Relaxed point defects in La6MoO12 (R-3)

Each is one defect in a periodic cell, named by the atoms that it adds and removes. Nearby atoms may have rearranged, and its site needn't be the most stable one. Unless it was free, the lattice is the bulk crystal's, which may come from another functional.

O in place of one Mo atom (La18Mo2O37, charge -8), loosely relaxed in r2SCAN:
57
Lattice="0 0 -9.9385 5.1472 -8.9151 0 -5.1472 -8.9151 0" pbc="T T T"
La 0.686 -14.003 -9.878
La 1.666 -9.972 -9.79
La -2.602 -11.299 -9.636
O -0.645 -10.024 -9.297
O 2.156 -12.218 -9.189
O -1.496 -13.517 -9.098
O -3.684 -6.886 -8.945
O 2.925 -8.317 -8.804
O 0.42 -2.521 -8.697
O -3.019 -9.29 -8.099
O -0.752 -4.731 -7.827
O -1 -7.31 -7.698
O 1.573 -6.191 -7.633
O 1.339 -10.279 -7.259
O 0.705 -13.771 -7.165
O -2.086 -11.632 -6.976
La -0.898 -9.616 -6.889
La -1.577 -13.797 -6.779
La 2.42 -12.315 -6.85
La -3.542 -7.144 -6.74
Mo -0.042 -5.944 -6.666
La 2.66 -8.479 -6.55
La 0.924 -1.83 -6.593
O -0.729 -15.955 -6.056
O 3.796 -10.55 -6.014
O -2.816 -9.051 -5.591
O 0.496 -7.552 -5.581
O -1.702 -5.696 -5.611
O 0.918 -4.702 -5.59
O 1.625 -12.193 -4.465
O -1.143 -13.179 -4.394
O -0.483 -10.366 -4.447
O 2.985 -8.601 -3.986
O 0.741 -1.956 -4.013
O -3.928 -7.279 -3.764
La -0.898 -15.53 -3.457
La 3.553 -10.811 -3.515
Mo -0.02 -11.851 -3.354
La -2.758 -9.336 -3.344
La 0.788 -8.224 -3.169
La -2.433 -5.572 -3.231
La 1.554 -4.036 -3.235
O -0.756 -4.02 -2.859
O -1.34 -7.573 -2.758
O 1.95 -6.258 -2.829
O 0.602 -13.374 -2.389
O -1.581 -11.624 -2.338
O 0.981 -10.645 -2.319
O 3.58 -10.596 -1.255
O -0.8 -15.503 -1.196
O -3.067 -9.471 -1.104
O -2.212 -5.595 -0.91
O 1.382 -4.19 -0.919
O 0.726 -7.959 -0.825
La -0.865 -3.676 -0.321
La 2.334 -6.354 -0.203
La -1.814 -7.872 -0.064

O in place of one Mo atom (La18Mo2O37, charge -7, atomic moments summing to 0.9 μB), loosely relaxed in r2SCAN:
57
Lattice="0 0 -9.9385 5.1472 -8.9151 0 -5.1472 -8.9151 0" pbc="T T T"
La 0.723 -14.07 -9.86
La 1.636 -9.994 -9.795
La -2.534 -11.36 -9.686
O 2.148 -12.223 -9.181
O -0.715 -9.916 -9.235
O -1.475 -13.54 -9.136
O -3.602 -6.933 -8.921
O 2.896 -8.353 -8.818
O 0.523 -2.469 -8.755
O -3.265 -9.181 -7.778
O -0.728 -4.659 -7.793
O -0.989 -7.287 -7.686
O 1.571 -6.188 -7.652
O 0.692 -13.79 -7.186
O 1.322 -10.278 -7.249
O -2.053 -11.596 -7.134
La -0.868 -9.609 -6.861
La -1.598 -13.776 -6.802
La 2.39 -12.32 -6.844
Mo -0.037 -5.949 -6.689
La 2.693 -8.49 -6.554
La -3.592 -7.091 -6.649
La 0.872 -2.104 -6.535
O -0.772 -15.9 -6.043
O 3.801 -10.578 -6.022
O -2.881 -9.195 -5.662
O 0.518 -7.537 -5.581
O -1.669 -5.676 -5.595
O 0.973 -4.655 -5.629
O 1.595 -12.185 -4.463
O -1.16 -13.152 -4.409
O -0.518 -10.344 -4.432
O 2.993 -8.604 -4.001
O 0.731 -1.964 -3.977
O -3.893 -7.258 -3.908
La -0.89 -15.527 -3.478
La 3.534 -10.81 -3.5
Mo -0.036 -11.857 -3.35
La -2.784 -9.331 -3.343
La 0.784 -8.23 -3.196
La -2.435 -5.542 -3.231
La 1.551 -4.066 -3.229
O 1.977 -6.279 -2.822
O -0.757 -4.013 -2.843
O -1.36 -7.575 -2.741
O 0.581 -13.372 -2.388
O -1.604 -11.621 -2.324
O 0.962 -10.642 -2.32
O -0.751 -15.557 -1.22
O 3.559 -10.596 -1.244
O -3.02 -9.419 -1.079
O -2.191 -5.57 -0.914
O 1.39 -4.214 -0.913
O 0.733 -7.966 -0.844
La -0.851 -3.644 -0.301
La 2.382 -6.381 -0.23
La -1.706 -7.8 -0.135

One interstitial H atom (HLa18Mo3O36, charge +1), loosely relaxed in r2SCAN:
58
Lattice="0 0 -9.9385 5.1472 -8.9151 0 -5.1472 -8.9151 0" pbc="T T T"
La 0.84 -14.091 -9.778
La -2.328 -11.473 -9.764
Mo 0.065 -0.176 -9.764
La 1.564 -10 -9.74
O -1.357 -13.591 -9.256
O 2.14 -12.199 -9.247
O -0.772 -9.84 -9.225
O -4.113 -7.671 -8.987
O 3.621 -8.604 -8.838
O 0.516 -1.647 -8.795
O -1.14 -7.157 -7.664
O 1.582 -6.29 -7.688
O -0.497 -4.382 -7.663
O 0.799 -13.912 -7.362
O -2.149 -11.547 -7.344
O 1.375 -10.17 -7.326
La -1.56 -13.733 -6.833
La 2.386 -12.298 -6.802
La -0.821 -9.593 -6.796
Mo -0.008 -5.942 -6.617
La 2.768 -8.488 -6.41
La -3.568 -7.041 -6.449
La 0.847 -2.334 -6.367
O -0.784 -15.778 -5.95
O 3.796 -10.61 -5.911
O -3.007 -9.242 -5.912
O 0.493 -7.515 -5.576
O -1.601 -5.588 -5.557
O 1.107 -4.75 -5.552
O -1.113 -13.032 -4.408
O 1.6 -12.217 -4.379
O -0.493 -10.28 -4.346
O 3.028 -8.547 -3.971
O -3.795 -7.176 -4.043
O 0.785 -2.017 -3.998
La -0.836 -15.403 -3.588
La 3.573 -10.763 -3.494
La -2.789 -9.306 -3.488
Mo 0.005 -11.842 -3.322
La 0.822 -8.199 -3.136
La -2.382 -5.503 -3.137
La 1.551 -4.059 -3.114
O -1.384 -7.639 -2.589
O 2.13 -6.241 -2.601
O -0.798 -3.894 -2.584
O 0.483 -13.461 -2.292
O -1.578 -11.534 -2.25
O 1.128 -10.67 -2.26
H 3.946 -8.141 -1.64
O -0.652 -16.38 -1.22
O 4.067 -10.107 -1.016
O -3.549 -9.34 -0.978
O 0.791 -7.964 -0.709
O -2.151 -5.61 -0.694
O 1.357 -4.215 -0.684
La -1.556 -7.8 -0.178
La 2.317 -6.308 -0.171
La -0.844 -3.699 -0.175

One interstitial H atom (HLa18Mo3O36, charge -1), relaxed in r2SCAN:
58
Lattice="0 0 -9.9385 5.1472 -8.9151 0 -5.1472 -8.9151 0" pbc="T T T"
La 0.815 -14.191 -9.765
La -2.391 -11.452 -9.763
La 1.584 -10.032 -9.767
O -1.375 -13.571 -9.259
O 2.136 -12.241 -9.256
O -0.768 -9.854 -9.254
O 3.533 -8.548 -8.935
O -4.022 -7.711 -8.937
O 0.483 -1.582 -8.94
O -1.093 -7.167 -7.707
O 1.595 -6.271 -7.711
O -0.523 -4.392 -7.7
O 0.747 -13.969 -7.36
O -2.171 -11.507 -7.36
O 1.418 -10.203 -7.36
La -1.645 -13.709 -6.817
La 2.383 -12.403 -6.819
La -0.752 -9.559 -6.817
H 5.143 -8.914 -6.737
Mo -0.002 -5.946 -6.617
La 2.916 -8.57 -6.45
La -3.729 -7.162 -6.45
La 0.809 -2.118 -6.453
O -0.899 -15.653 -5.827
O 3.704 -10.787 -5.831
O -2.811 -9.233 -5.827
O 0.493 -7.506 -5.585
O -1.59 -5.604 -5.57
O 1.096 -4.743 -5.577
O -1.158 -13.043 -4.36
O 1.564 -12.309 -4.37
O -0.427 -10.317 -4.359
O 3.025 -8.602 -4.01
O -3.813 -7.236 -4.009
O 0.784 -2.006 -4.015
La -0.843 -15.511 -3.473
La 3.555 -10.812 -3.479
La -2.726 -9.349 -3.479
Mo -0.002 -11.89 -3.325
La 0.845 -8.231 -3.158
La -2.396 -5.541 -3.153
La 1.552 -4.069 -3.151
O -1.343 -7.632 -2.62
O 2.122 -6.266 -2.615
O -0.789 -3.941 -2.611
O 0.47 -13.466 -2.259
O -1.599 -11.511 -2.25
O 1.132 -10.696 -2.26
O -0.503 -16.262 -1.067
O 4.031 -10.135 -1.072
O -3.555 -9.265 -1.081
O 0.796 -7.979 -0.724
O -2.155 -5.624 -0.721
O 1.355 -4.237 -0.714
La -1.556 -7.801 -0.175
La 2.375 -6.366 -0.173
La -0.83 -3.672 -0.17
Mo -0.002 -0.005 -0.023

One interstitial H atom (HLa18Mo3O36, charge -2, atomic moments summing to 0.9 μB), loosely relaxed in r2SCAN:
58
Lattice="0 0 -9.9385 5.1472 -8.9151 0 -5.1472 -8.9151 0" pbc="T T T"
La 0.806 -14.212 -9.773
La -2.407 -11.432 -9.775
La 1.602 -10.028 -9.769
O -1.383 -13.577 -9.251
O 2.142 -12.249 -9.245
O -0.768 -9.85 -9.241
O 3.442 -8.528 -8.938
O -3.965 -7.642 -8.943
O 0.506 -1.657 -8.946
O -1.095 -7.163 -7.695
O 1.588 -6.27 -7.704
O -0.521 -4.389 -7.69
O 0.739 -13.953 -7.351
O -2.164 -11.504 -7.349
O 1.41 -10.212 -7.341
La -1.643 -13.715 -6.821
La 2.386 -12.397 -6.821
La -0.761 -9.553 -6.821
H 0.007 -0.019 -6.758
Mo -0.004 -5.944 -6.61
La 2.921 -8.574 -6.476
La -3.731 -7.155 -6.481
La 0.81 -2.108 -6.478
O -0.904 -15.666 -5.829
O 3.72 -10.785 -5.831
O -2.823 -9.218 -5.83
O 0.503 -7.505 -5.577
O -1.595 -5.604 -5.559
O 1.093 -4.734 -5.568
O -1.157 -13.053 -4.366
O 1.574 -12.306 -4.373
O -0.435 -10.317 -4.365
O 3.031 -8.608 -4.007
O -3.823 -7.236 -4.009
O 0.786 -1.998 -4.018
La -0.845 -15.519 -3.463
La 3.561 -10.811 -3.459
La -2.735 -9.341 -3.46
Mo -0.002 -11.891 -3.329
La 0.847 -8.236 -3.153
La -2.399 -5.542 -3.148
La 1.557 -4.066 -3.148
O -1.338 -7.625 -2.635
O 2.118 -6.269 -2.627
O -0.781 -3.949 -2.624
O 0.475 -13.469 -2.268
O -1.599 -11.518 -2.256
O 1.127 -10.691 -2.266
O -0.523 -16.203 -1.051
O 3.985 -10.197 -1.052
O -3.46 -9.287 -1.058
O 0.79 -7.984 -0.74
O -2.156 -5.615 -0.735
O 1.361 -4.242 -0.729
La -1.586 -7.802 -0.168
La 2.387 -6.393 -0.166
La -0.816 -3.648 -0.167
Mo -0.003 -0.004 -0.017

One interstitial H atom (HLa18Mo3O36, atomic moments summing to 0.9 μB), loosely relaxed in r2SCAN:
58
Lattice="0 0 -9.9385 5.1472 -8.9151 0 -5.1472 -8.9151 0" pbc="T T T"
La 0.847 -14.073 -9.779
La -2.349 -11.438 -9.773
Mo 0.077 -0.134 -9.775
La 1.601 -9.981 -9.714
O -1.358 -13.611 -9.248
O 2.152 -12.194 -9.23
O -0.755 -9.83 -9.191
O -4.117 -7.623 -9.003
O 3.503 -8.607 -8.798
O 0.507 -1.73 -8.835
O -1.158 -7.157 -7.655
O 1.56 -6.284 -7.696
O -0.517 -4.394 -7.665
O 0.793 -13.906 -7.355
O -2.139 -11.544 -7.331
O 1.356 -10.2 -7.281
La -1.57 -13.733 -6.839
La 2.388 -12.307 -6.785
La -0.828 -9.586 -6.781
Mo -0.015 -5.942 -6.618
La 2.77 -8.502 -6.445
La -3.564 -7.034 -6.44
La 0.841 -2.31 -6.407
O -0.783 -15.777 -5.954
O 3.795 -10.615 -5.902
O -3.024 -9.232 -5.922
O 0.488 -7.504 -5.576
O -1.611 -5.583 -5.55
O 1.096 -4.741 -5.561
O -1.105 -13.038 -4.42
O 1.601 -12.227 -4.373
O -0.495 -10.286 -4.338
O 3.041 -8.548 -3.97
O -3.804 -7.183 -4.028
O 0.783 -2.012 -4
La -0.843 -15.402 -3.597
La 3.573 -10.763 -3.482
La -2.791 -9.307 -3.449
Mo 0.006 -11.846 -3.319
La 0.83 -8.211 -3.146
La -2.388 -5.499 -3.134
La 1.557 -4.06 -3.126
O -1.367 -7.622 -2.614
O 2.121 -6.245 -2.624
O -0.788 -3.895 -2.592
O 0.48 -13.467 -2.289
O -1.576 -11.559 -2.259
O 1.12 -10.681 -2.256
H 3.966 -8.178 -1.617
O -0.678 -16.358 -1.227
O 4.053 -10.099 -1.042
O -3.367 -9.373 -0.966
O 0.793 -7.972 -0.732
O -2.15 -5.6 -0.703
O 1.363 -4.221 -0.703
La -1.565 -7.809 -0.184
La 2.319 -6.322 -0.17
La -0.82 -3.655 -0.169
